Relaxed structures from a DFT study of OH adsorbed on Ir(111) precovered with 5.8 O per nm²

They can include metastable forms and reference structures, such as a clean host or a free molecule. Learned potentials proposed many of the starting structures, and made any amorphous part.

A slab (HIr96O7), relaxed in rev-vdW-DF2 with the first 64 atoms held:
104
Lattice="10.9144 0 0 -5.4572 9.4522 0 0 0 27.5" pbc="T T F"
Ir 1.364 0.788 6
Ir 4.093 0.788 6
Ir 6.822 0.788 6
Ir 9.55 0.788 6
Ir 0 3.151 6
Ir 2.729 3.151 6
Ir 5.457 3.151 6
Ir 8.186 3.151 6
Ir -1.364 5.514 6
Ir 1.364 5.514 6
Ir 4.093 5.514 6
Ir 6.822 5.514 6
Ir -2.729 7.877 6
Ir 0 7.877 6
Ir 2.729 7.877 6
Ir 5.457 7.877 6
Ir 0 0 8.228
Ir 2.729 0 8.228
Ir 5.457 0 8.228
Ir 8.186 0 8.228
Ir -1.364 2.363 8.228
Ir 1.364 2.363 8.228
Ir 4.093 2.363 8.228
Ir 6.822 2.363 8.228
Ir -2.729 4.726 8.228
Ir 0 4.726 8.228
Ir 2.729 4.726 8.228
Ir 5.457 4.726 8.228
Ir -4.093 7.089 8.228
Ir -1.364 7.089 8.228
Ir 1.364 7.089 8.228
Ir 4.093 7.089 8.228
Ir 0 1.575 10.456
Ir 2.729 1.575 10.456
Ir 5.457 1.575 10.456
Ir 8.186 1.575 10.456
Ir -1.364 3.938 10.456
Ir 1.364 3.938 10.456
Ir 4.093 3.938 10.456
Ir 6.822 3.938 10.456
Ir -2.729 6.301 10.456
Ir 0 6.301 10.456
Ir 2.729 6.301 10.456
Ir 5.457 6.301 10.456
Ir -4.093 8.665 10.456
Ir -1.364 8.665 10.456
Ir 1.364 8.665 10.456
Ir 4.093 8.665 10.456
Ir 1.364 0.788 12.684
Ir 4.093 0.788 12.684
Ir 6.822 0.788 12.684
Ir 9.55 0.788 12.684
Ir 0 3.151 12.684
Ir 2.729 3.151 12.684
Ir 5.457 3.151 12.684
Ir 8.186 3.151 12.684
Ir -1.364 5.514 12.684
Ir 1.364 5.514 12.684
Ir 4.093 5.514 12.684
Ir 6.822 5.514 12.684
Ir -2.729 7.877 12.684
Ir 0 7.877 12.684
Ir 2.729 7.877 12.684
Ir 5.457 7.877 12.684
Ir 5.461 0.013 14.905
Ir 10.899 0.003 14.939
Ir -1.362 2.362 14.932
Ir 1.363 2.363 14.872
Ir 4.097 2.364 14.938
Ir 6.828 2.363 14.872
Ir 0.001 4.724 14.871
Ir 2.729 4.706 14.925
Ir 5.457 4.726 14.866
Ir 8.188 4.708 14.928
Ir -1.364 7.084 14.873
Ir 1.368 7.084 14.907
Ir 4.098 7.091 14.892
Ir 6.821 7.084 14.908
Ir 2.751 9.438 14.909
Ir -2.729 9.451 14.87
Ir 2.74 1.534 17.127
Ir 8.193 1.552 17.128
Ir 1.372 3.935 17.138
Ir 6.824 3.93 17.133
Ir -2.783 6.314 17.124
Ir 0.029 6.344 17.138
Ir 2.654 6.307 17.113
Ir 5.507 6.327 17.127
Ir -4.058 8.584 17.127
Ir 1.349 8.586 17.125
Ir -1.365 8.652 17.063
Ir 4.09 8.651 17.147
Ir -0.046 1.547 17.192
Ir 5.404 1.525 17.202
Ir -1.431 3.888 17.206
Ir 4.024 3.888 17.203
O 1.396 0.706 18.41
O 6.863 0.711 18.413
O 5.498 3.173 18.448
O -1.37 5.584 18.394
O 4.09 5.6 18.392
O 0.044 3.176 18.452
O 4.108 8.661 19.11
H 4.039 7.75 19.46

A slab (HIr96O7), relaxed in rev-vdW-DF2 with the first 64 atoms held:
104
Lattice="10.9144 0 0 -5.4572 9.4522 0 0 0 27.5" pbc="T T F"
Ir 1.364 0.788 6
Ir 4.093 0.788 6
Ir 6.822 0.788 6
Ir 9.55 0.788 6
Ir 0 3.151 6
Ir 2.729 3.151 6
Ir 5.457 3.151 6
Ir 8.186 3.151 6
Ir -1.364 5.514 6
Ir 1.364 5.514 6
Ir 4.093 5.514 6
Ir 6.822 5.514 6
Ir -2.729 7.877 6
Ir 0 7.877 6
Ir 2.729 7.877 6
Ir 5.457 7.877 6
Ir 0 0 8.228
Ir 2.729 0 8.228
Ir 5.457 0 8.228
Ir 8.186 0 8.228
Ir -1.364 2.363 8.228
Ir 1.364 2.363 8.228
Ir 4.093 2.363 8.228
Ir 6.822 2.363 8.228
Ir -2.729 4.726 8.228
Ir 0 4.726 8.228
Ir 2.729 4.726 8.228
Ir 5.457 4.726 8.228
Ir -4.093 7.089 8.228
Ir -1.364 7.089 8.228
Ir 1.364 7.089 8.228
Ir 4.093 7.089 8.228
Ir 0 1.575 10.456
Ir 2.729 1.575 10.456
Ir 5.457 1.575 10.456
Ir 8.186 1.575 10.456
Ir -1.364 3.938 10.456
Ir 1.364 3.938 10.456
Ir 4.093 3.938 10.456
Ir 6.822 3.938 10.456
Ir -2.729 6.301 10.456
Ir 0 6.301 10.456
Ir 2.729 6.301 10.456
Ir 5.457 6.301 10.456
Ir -4.093 8.665 10.456
Ir -1.364 8.665 10.456
Ir 1.364 8.665 10.456
Ir 4.093 8.665 10.456
Ir 1.364 0.788 12.684
Ir 4.093 0.788 12.684
Ir 6.822 0.788 12.684
Ir 9.55 0.788 12.684
Ir 0 3.151 12.684
Ir 2.729 3.151 12.684
Ir 5.457 3.151 12.684
Ir 8.186 3.151 12.684
Ir -1.364 5.514 12.684
Ir 1.364 5.514 12.684
Ir 4.093 5.514 12.684
Ir 6.822 5.514 12.684
Ir -2.729 7.877 12.684
Ir 0 7.877 12.684
Ir 2.729 7.877 12.684
Ir 5.457 7.877 12.684
Ir -0.002 0.003 14.871
Ir 2.718 0.004 14.922
Ir 6.821 2.342 14.92
Ir 1.372 2.366 14.948
Ir 4.097 2.362 14.873
Ir 9.551 2.358 14.872
Ir 0 4.703 14.917
Ir 2.732 4.723 14.869
Ir 5.46 4.721 14.919
Ir 8.186 4.721 14.872
Ir -4.092 7.086 14.872
Ir -1.346 7.094 14.906
Ir 1.373 7.096 14.887
Ir 4.081 7.091 14.922
Ir 0.02 9.445 14.904
Ir 2.732 9.448 14.97
Ir 0.011 1.573 17.144
Ir 5.456 1.556 17.122
Ir -1.384 3.958 17.131
Ir 4.159 3.964 17.146
Ir 6.782 3.958 17.124
Ir 5.475 6.235 17.119
Ir -2.692 6.311 17.051
Ir -0.046 6.305 17.11
Ir 2.719 6.292 17.109
Ir -4.081 8.619 17.12
Ir -1.373 8.6 17.117
Ir 2.667 1.498 17.203
Ir 8.121 1.573 17.196
Ir 1.279 3.91 17.206
Ir 4.075 8.589 17.192
Ir 1.363 8.65 17.159
O 4.137 0.717 18.427
O 9.58 0.795 18.413
O 2.8 3.183 18.39
O 8.154 3.229 18.445
O 1.336 5.586 18.443
O 5.519 7.788 18.444
O 1.322 8.669 19.123
H 1.486 7.773 19.481

A slab (HIr96O7), relaxed in rev-vdW-DF2 with the first 64 atoms held:
104
Lattice="10.9144 0 0 -5.4572 9.4522 0 0 0 27.5" pbc="T T F"
Ir 1.364 0.788 6
Ir 4.093 0.788 6
Ir 6.822 0.788 6
Ir 9.55 0.788 6
Ir 0 3.151 6
Ir 2.729 3.151 6
Ir 5.457 3.151 6
Ir 8.186 3.151 6
Ir -1.364 5.514 6
Ir 1.364 5.514 6
Ir 4.093 5.514 6
Ir 6.822 5.514 6
Ir -2.729 7.877 6
Ir 0 7.877 6
Ir 2.729 7.877 6
Ir 5.457 7.877 6
Ir 0 0 8.228
Ir 2.729 0 8.228
Ir 5.457 0 8.228
Ir 8.186 0 8.228
Ir -1.364 2.363 8.228
Ir 1.364 2.363 8.228
Ir 4.093 2.363 8.228
Ir 6.822 2.363 8.228
Ir -2.729 4.726 8.228
Ir 0 4.726 8.228
Ir 2.729 4.726 8.228
Ir 5.457 4.726 8.228
Ir -4.093 7.089 8.228
Ir -1.364 7.089 8.228
Ir 1.364 7.089 8.228
Ir 4.093 7.089 8.228
Ir 0 1.575 10.456
Ir 2.729 1.575 10.456
Ir 5.457 1.575 10.456
Ir 8.186 1.575 10.456
Ir -1.364 3.938 10.456
Ir 1.364 3.938 10.456
Ir 4.093 3.938 10.456
Ir 6.822 3.938 10.456
Ir -2.729 6.301 10.456
Ir 0 6.301 10.456
Ir 2.729 6.301 10.456
Ir 5.457 6.301 10.456
Ir -4.093 8.665 10.456
Ir -1.364 8.665 10.456
Ir 1.364 8.665 10.456
Ir 4.093 8.665 10.456
Ir 1.364 0.788 12.684
Ir 4.093 0.788 12.684
Ir 6.822 0.788 12.684
Ir 9.55 0.788 12.684
Ir 0 3.151 12.684
Ir 2.729 3.151 12.684
Ir 5.457 3.151 12.684
Ir 8.186 3.151 12.684
Ir -1.364 5.514 12.684
Ir 1.364 5.514 12.684
Ir 4.093 5.514 12.684
Ir 6.822 5.514 12.684
Ir -2.729 7.877 12.684
Ir 0 7.877 12.684
Ir 2.729 7.877 12.684
Ir 5.457 7.877 12.684
Ir 5.47 0.013 14.942
Ir 10.904 0.001 14.93
Ir -1.339 2.371 14.922
Ir 1.379 2.354 14.9
Ir 4.082 2.358 14.938
Ir 6.81 2.353 14.895
Ir -0.004 4.733 14.865
Ir 2.71 4.733 14.909
Ir 5.466 4.721 14.877
Ir 8.185 4.705 14.938
Ir -1.368 7.112 14.905
Ir 1.357 7.07 14.921
Ir 4.094 7.089 14.87
Ir 6.82 7.083 14.921
Ir -2.729 9.449 14.87
Ir 2.731 9.447 14.864
Ir 8.2 1.554 17.044
Ir 4.055 3.967 17.045
Ir 6.831 3.89 17.093
Ir 1.376 3.95 17.132
Ir -2.763 6.339 17.131
Ir -0.02 6.324 17.122
Ir 5.518 6.288 17.146
Ir -4.122 8.571 17.133
Ir 1.388 8.635 17.107
Ir -1.351 8.653 17.114
Ir 4.082 8.66 17.12
Ir -0.052 1.526 17.19
Ir 2.745 1.606 17.203
Ir 5.551 1.577 17.207
Ir -1.392 3.91 17.201
Ir 2.673 6.263 17.223
O 1.353 0.68 18.421
O 4.145 0.723 18.445
O 0.052 3.169 18.447
O 4.178 5.477 18.444
O -1.402 5.573 18.436
O 2.73 7.921 18.464
O 6.269 2.854 18.856
H 5.503 3.275 19.304

A slab (HIr96O7), relaxed in rev-vdW-DF2 with the first 64 atoms held:
104
Lattice="10.9144 0 0 -5.4572 9.4522 0 0 0 27.5" pbc="T T F"
Ir 1.364 0.788 6
Ir 4.093 0.788 6
Ir 6.822 0.788 6
Ir 9.55 0.788 6
Ir 0 3.151 6
Ir 2.729 3.151 6
Ir 5.457 3.151 6
Ir 8.186 3.151 6
Ir -1.364 5.514 6
Ir 1.364 5.514 6
Ir 4.093 5.514 6
Ir 6.822 5.514 6
Ir -2.729 7.877 6
Ir 0 7.877 6
Ir 2.729 7.877 6
Ir 5.457 7.877 6
Ir 0 0 8.228
Ir 2.729 0 8.228
Ir 5.457 0 8.228
Ir 8.186 0 8.228
Ir -1.364 2.363 8.228
Ir 1.364 2.363 8.228
Ir 4.093 2.363 8.228
Ir 6.822 2.363 8.228
Ir -2.729 4.726 8.228
Ir 0 4.726 8.228
Ir 2.729 4.726 8.228
Ir 5.457 4.726 8.228
Ir -4.093 7.089 8.228
Ir -1.364 7.089 8.228
Ir 1.364 7.089 8.228
Ir 4.093 7.089 8.228
Ir 0 1.575 10.456
Ir 2.729 1.575 10.456
Ir 5.457 1.575 10.456
Ir 8.186 1.575 10.456
Ir -1.364 3.938 10.456
Ir 1.364 3.938 10.456
Ir 4.093 3.938 10.456
Ir 6.822 3.938 10.456
Ir -2.729 6.301 10.456
Ir 0 6.301 10.456
Ir 2.729 6.301 10.456
Ir 5.457 6.301 10.456
Ir -4.093 8.665 10.456
Ir -1.364 8.665 10.456
Ir 1.364 8.665 10.456
Ir 4.093 8.665 10.456
Ir 1.364 0.788 12.684
Ir 4.093 0.788 12.684
Ir 6.822 0.788 12.684
Ir 9.55 0.788 12.684
Ir 0 3.151 12.684
Ir 2.729 3.151 12.684
Ir 5.457 3.151 12.684
Ir 8.186 3.151 12.684
Ir -1.364 5.514 12.684
Ir 1.364 5.514 12.684
Ir 4.093 5.514 12.684
Ir 6.822 5.514 12.684
Ir -2.729 7.877 12.684
Ir 0 7.877 12.684
Ir 2.729 7.877 12.684
Ir 5.457 7.877 12.684
Ir 5.458 0.017 14.902
Ir 1.354 2.367 14.926
Ir 4.101 2.357 14.89
Ir 6.811 2.354 14.94
Ir 9.548 2.36 14.871
Ir 0.02 4.735 14.936
Ir 2.733 4.73 14.867
Ir 5.441 4.727 14.921
Ir 8.184 4.722 14.872
Ir -4.092 7.092 14.871
Ir -1.362 7.072 14.918
Ir 1.369 7.093 14.869
Ir -5.455 9.449 14.87
Ir -2.727 9.449 14.916
Ir 2.723 9.433 14.921
Ir 4.104 7.092 14.95
Ir 2.717 1.502 17.114
Ir -0.02 1.578 17.119
Ir 5.484 1.575 17.142
Ir 8.174 1.592 17.113
Ir -1.37 3.926 17.067
Ir 4.095 3.916 17.111
Ir 6.848 3.897 17.105
Ir -2.723 6.262 17.128
Ir 2.744 6.298 17.14
Ir -4.034 8.683 17.143
Ir -1.424 8.663 17.118
Ir 1.353 8.663 17.12
Ir 1.316 3.874 17.207
Ir 5.404 6.217 17.206
Ir -0.062 6.269 17.208
Ir 4.005 8.641 17.209
O 9.526 0.846 18.449
O 2.794 3.063 18.436
O 6.866 5.444 18.45
O 1.411 5.526 18.433
O -0.035 7.948 18.427
O 5.526 7.906 18.388
O 5.495 1.538 19.109
H 4.791 2.116 19.466

A slab (HIr96O7), relaxed in rev-vdW-DF2 with the first 64 atoms held:
104
Lattice="10.9144 0 0 -5.4572 9.4522 0 0 0 27.5" pbc="T T F"
Ir 1.364 0.788 6
Ir 4.093 0.788 6
Ir 6.822 0.788 6
Ir 9.55 0.788 6
Ir 0 3.151 6
Ir 2.729 3.151 6
Ir 5.457 3.151 6
Ir 8.186 3.151 6
Ir -1.364 5.514 6
Ir 1.364 5.514 6
Ir 4.093 5.514 6
Ir 6.822 5.514 6
Ir -2.729 7.877 6
Ir 0 7.877 6
Ir 2.729 7.877 6
Ir 5.457 7.877 6
Ir 0 0 8.228
Ir 2.729 0 8.228
Ir 5.457 0 8.228
Ir 8.186 0 8.228
Ir -1.364 2.363 8.228
Ir 1.364 2.363 8.228
Ir 4.093 2.363 8.228
Ir 6.822 2.363 8.228
Ir -2.729 4.726 8.228
Ir 0 4.726 8.228
Ir 2.729 4.726 8.228
Ir 5.457 4.726 8.228
Ir -4.093 7.089 8.228
Ir -1.364 7.089 8.228
Ir 1.364 7.089 8.228
Ir 4.093 7.089 8.228
Ir 0 1.575 10.456
Ir 2.729 1.575 10.456
Ir 5.457 1.575 10.456
Ir 8.186 1.575 10.456
Ir -1.364 3.938 10.456
Ir 1.364 3.938 10.456
Ir 4.093 3.938 10.456
Ir 6.822 3.938 10.456
Ir -2.729 6.301 10.456
Ir 0 6.301 10.456
Ir 2.729 6.301 10.456
Ir 5.457 6.301 10.456
Ir -4.093 8.665 10.456
Ir -1.364 8.665 10.456
Ir 1.364 8.665 10.456
Ir 4.093 8.665 10.456
Ir 1.364 0.788 12.684
Ir 4.093 0.788 12.684
Ir 6.822 0.788 12.684
Ir 9.55 0.788 12.684
Ir 0 3.151 12.684
Ir 2.729 3.151 12.684
Ir 5.457 3.151 12.684
Ir 8.186 3.151 12.684
Ir -1.364 5.514 12.684
Ir 1.364 5.514 12.684
Ir 4.093 5.514 12.684
Ir 6.822 5.514 12.684
Ir -2.729 7.877 12.684
Ir 0 7.877 12.684
Ir 2.729 7.877 12.684
Ir 5.457 7.877 12.684
Ir 5.459 0 14.874
Ir 8.181 0.006 14.948
Ir 4.079 2.348 14.896
Ir -1.339 2.351 14.894
Ir 1.364 2.382 14.897
Ir 6.834 2.369 14.905
Ir -2.715 4.722 14.875
Ir 2.723 4.734 14.863
Ir 5.442 4.729 14.893
Ir -4.094 7.108 14.905
Ir -1.371 7.068 14.93
Ir 1.361 7.094 14.871
Ir 4.086 7.076 14.926
Ir -2.725 9.446 14.933
Ir 5.454 9.448 14.864
Ir -0.006 4.727 14.977
Ir 6.78 3.924 17.045
Ir 0.026 1.548 17.085
Ir 5.49 1.585 17.064
Ir 8.222 1.561 17.116
Ir -1.356 3.858 17.114
Ir 4.118 3.918 17.108
Ir -2.716 6.251 17.127
Ir 2.724 6.306 17.129
Ir -1.345 8.653 17.107
Ir 4.024 8.651 17.136
Ir 2.812 1.522 17.191
Ir 1.339 3.93 17.207
Ir 5.39 6.215 17.188
Ir -0.06 6.276 17.227
Ir -4.037 8.633 17.194
Ir 1.396 8.722 17.155
O 1.339 0.801 18.443
O 2.806 3.151 18.433
O 5.404 7.867 18.398
O 0.016 7.955 18.45
O 6.875 5.425 18.45
O 1.405 5.556 18.462
O 8.885 2.735 18.832
H 8.133 3.181 19.278
